Relaxed structures: I4/mcm V5Si3(100) on Im-3m W(100)

1 cell of V5Si3(100) on 4 of W(100), with [001] along [01-1]; the film is strained by −4.3% and −4.8% in the plane and +2.6% along its normal. The learned potential PET-MAD placed the film on the substrate, for up to three pairs of terminations. DFT then relaxed up to 6 Å on each side of the interface, with the rest of the substrate held and the rest of the film rigid, and the same atoms of each slab alone.

The interface (18 Si, 30 V and 32 W atoms), relaxed in r2SCAN+rVV10:
80
Lattice="3.1589 3.1589 0 -6.3177 6.3177 0 0 0 40.32" pbc="T T F"
W -1.573 1.579 7.214
W -4.732 4.738 7.214
W -1.573 4.738 7.214
W -4.732 7.897 7.214
W -3.156 3.159 8.609
W 0.002 3.159 8.609
W -6.315 6.318 8.609
W -3.156 6.318 8.609
W -1.579 1.58 10.259
W 1.58 1.579 10.259
W -4.738 4.738 10.259
W -1.579 4.738 10.259
W 0 0 11.803
W -3.159 3.159 11.803
W 0 3.159 11.803
W -3.159 6.318 11.803
W -1.577 1.577 13.411
W 1.577 1.582 13.411
W -4.74 4.741 13.397
W -1.577 4.737 13.397
W -0.004 0.005 14.984
W -3.155 3.156 14.957
W 0.004 3.156 14.984
W -3.162 6.322 14.957
W -1.568 4.728 16.526
W -4.75 4.751 16.526
W -1.566 1.567 16.595
W 1.566 1.594 16.595
W -3.144 3.146 18.055
W -3.173 6.334 18.055
W -0.004 3.165 18.194
W -6.313 6.315 18.194
V -4.625 4.628 19.558
V -1.693 4.854 19.558
V -1.47 1.473 19.733
V 1.47 1.691 19.733
Si -3.013 3.015 20.608
Si -3.305 6.466 20.608
V -0.636 3.797 21.391
V -5.682 5.685 21.39
Si 0 1.582 21.939
Si 1.579 3.162 21.938
V -3.159 4.741 22.268
V -1.58 6.321 22.269
V -2.192 2.195 22.851
V -4.126 7.287 22.851
Si -1.288 4.449 23.76
Si -5.03 5.034 23.76
V -0.347 0.35 24.154
V 0.347 2.815 24.154
V -3.486 3.489 24.801
V -2.832 5.994 24.801
Si -1.838 1.843 25.303
Si -4.481 7.64 25.305
V -0.936 4.099 26.188
V -5.383 5.383 26.188
V 0 1.585 26.908
V 1.579 3.164 26.907
Si -3.159 4.742 26.906
Si -1.58 6.32 26.908
V -2.516 2.521 27.626
V -3.802 6.963 27.627
Si -0.244 3.408 28.483
Si -6.073 6.076 28.482
V -4.429 4.435 29.013
V -1.886 5.049 29.013
V -1.244 1.251 29.65
V 1.246 1.917 29.65
Si -2.909 2.911 30.074
Si -3.408 6.572 30.075
V -0.588 3.748 30.855
V -5.727 5.734 30.853
V -3.158 4.742 31.691
V -1.577 6.326 31.695
Si 0.003 1.582 31.885
Si 1.581 3.163 31.877
V -2.296 2.302 32.395
V -4.015 7.186 32.398
Si -1.18 4.343 33.184
Si -5.136 5.149 33.185

The strained slab of I4/mcm V5Si3(100) alone (18 Si and 30 V atoms), relaxed in r2SCAN+rVV10:
48
Lattice="3.1589 3.1589 0 -6.3177 6.3177 0 0 0 26.88" pbc="T T F"
V -4.508 4.512 6.654
V -1.813 4.976 6.654
V -1.245 1.249 7.152
V 1.242 1.921 7.153
Si -2.907 2.911 7.459
Si -3.414 6.577 7.46
V -0.628 3.791 8.293
V -5.693 5.697 8.293
V -3.16 4.744 9.131
V -1.581 6.323 9.132
Si -0.002 1.585 9.167
Si 1.578 3.165 9.167
V -2.231 2.235 9.861
V -4.09 7.253 9.861
Si -1.318 4.48 10.706
Si -5.003 5.008 10.706
V -0.319 0.322 11.257
V 0.316 2.848 11.257
V -3.482 3.486 11.807
V -2.839 6.003 11.807
Si -1.839 1.845 12.32
Si -4.482 7.643 12.321
V -0.937 4.101 13.204
V -5.384 5.386 13.204
V -0.001 1.587 13.925
V 1.578 3.167 13.924
Si -3.16 4.744 13.923
Si -1.581 6.322 13.925
V -2.517 2.523 14.643
V -3.803 6.966 14.644
Si -0.246 3.411 15.5
Si -6.074 6.078 15.498
V -4.43 4.438 16.03
V -1.888 5.051 16.029
V -1.246 1.253 16.666
V 1.245 1.919 16.667
Si -2.91 2.913 17.091
Si -3.409 6.575 17.092
V -0.59 3.75 17.872
V -5.729 5.736 17.87
V -3.16 4.744 18.708
V -1.578 6.329 18.712
Si 0.001 1.585 18.901
Si 1.58 3.166 18.894
V -2.297 2.305 19.411
V -4.016 7.188 19.415
Si -1.181 4.346 20.201
Si -5.138 5.151 20.201

The interface (18 Si, 30 V and 32 W atoms), relaxed in r2SCAN+rVV10:
80
Lattice="3.1589 3.1589 0 -6.3177 6.3177 0 0 0 40.32" pbc="T T F"
W -1.573 1.579 7.433
W -4.732 4.738 7.433
W -1.573 4.738 7.433
W -4.732 7.897 7.433
W -3.156 3.159 8.828
W 0.002 3.159 8.828
W -6.315 6.318 8.828
W -3.156 6.318 8.828
W -1.579 1.58 10.478
W 1.58 1.579 10.478
W -4.738 4.738 10.478
W -1.579 4.738 10.478
W 0 0 12.022
W -3.159 3.159 12.022
W 0 3.159 12.022
W -3.159 6.318 12.022
W -1.577 1.577 13.624
W 1.577 1.582 13.624
W -4.74 4.74 13.613
W -1.578 4.737 13.613
W -0.012 0.012 15.215
W -3.148 3.148 15.155
W 0.012 3.148 15.215
W -3.17 6.33 15.155
W -1.555 4.716 16.707
W -4.762 4.763 16.707
W -1.594 1.595 16.801
W -4.723 7.883 16.801
W -3.249 3.252 18.27
W -3.068 6.228 18.27
W -0.144 0.146 18.46
W 0.145 3.014 18.46
Si -1.42 4.582 19.406
Si -4.896 4.897 19.406
V -2.221 2.223 20.253
V -4.096 7.256 20.253
Si 0.001 1.581 20.749
Si 1.58 3.16 20.749
V -3.158 4.739 21.04
V -1.579 6.32 21.042
V -0.6 3.761 21.675
V -5.717 5.718 21.675
Si -2.883 2.884 22.576
Si -3.435 6.594 22.576
V -1.235 1.238 22.965
V 1.237 1.924 22.965
V -4.419 4.42 23.612
V -1.899 5.059 23.612
Si -0.253 3.416 24.111
Si -6.063 6.065 24.112
V -2.515 2.517 25.003
V -3.802 6.961 25.003
V 0.001 1.583 25.722
V 1.58 3.162 25.724
Si -3.158 4.739 25.723
Si -1.579 6.319 25.721
V -0.935 4.098 26.441
V -5.38 5.382 26.443
Si -1.835 1.841 27.326
Si -4.478 7.64 27.326
V -3.474 3.477 27.842
V -2.841 6.004 27.841
V -0.305 0.311 28.342
V 0.31 2.854 28.343
Si -1.322 4.482 28.931
Si -4.995 4.997 28.931
V -2.241 2.243 29.766
V -4.071 7.233 29.768
Si 0.003 1.58 30.416
Si 1.583 3.159 30.413
V -3.158 4.742 30.534
V -1.578 6.32 30.533
V -0.615 3.777 31.31
V -5.698 5.7 31.313
Si -2.878 2.883 32.161
Si -3.433 6.596 32.165
V 1.214 1.948 32.45
V 1.949 4.366 32.452
V -4.503 4.506 32.967
V -1.809 4.973 32.968

The strained slab of I4/mcm V5Si3(100) alone (18 Si and 30 V atoms), relaxed in r2SCAN+rVV10:
48
Lattice="3.1589 3.1589 0 -6.3177 6.3177 0 0 0 26.88" pbc="T T F"
Si -1.122 4.286 6.639
Si -5.193 5.2 6.639
V -2.294 2.299 7.459
V -4.02 7.186 7.459
Si 0.002 1.583 7.889
Si 1.581 3.163 7.893
V -3.158 4.742 8.086
V -1.578 6.322 8.085
V -0.565 3.729 8.993
V -5.749 5.756 8.994
Si -2.915 2.92 9.753
Si -3.4 6.565 9.753
V -1.239 1.246 10.175
V 1.243 1.921 10.175
V -4.435 4.441 10.833
V -1.88 5.043 10.833
Si -0.239 3.406 11.373
Si -6.075 6.08 11.374
V -2.514 2.52 12.237
V -3.802 6.963 12.236
V 0.002 1.585 12.956
V 1.581 3.165 12.957
Si -3.158 4.741 12.957
Si -1.578 6.322 12.955
V -0.935 4.101 13.675
V -5.38 5.384 13.676
Si -1.834 1.844 14.56
Si -4.477 7.643 14.56
V -3.473 3.479 15.076
V -2.84 6.007 15.075
V -0.305 0.314 15.576
V 0.311 2.856 15.577
Si -1.322 4.485 16.165
Si -4.994 5 16.165
V -2.24 2.245 17
V -4.07 7.235 17.002
Si 0.003 1.583 17.649
Si 1.584 3.161 17.647
V -3.157 4.745 17.768
V -1.577 6.322 17.767
V -0.614 3.78 18.544
V -5.697 5.702 18.547
Si -2.878 2.886 19.395
Si -3.432 6.598 19.399
V -1.209 1.209 19.685
V 1.215 1.951 19.684
V -4.502 4.509 20.201
V -1.808 4.975 20.202
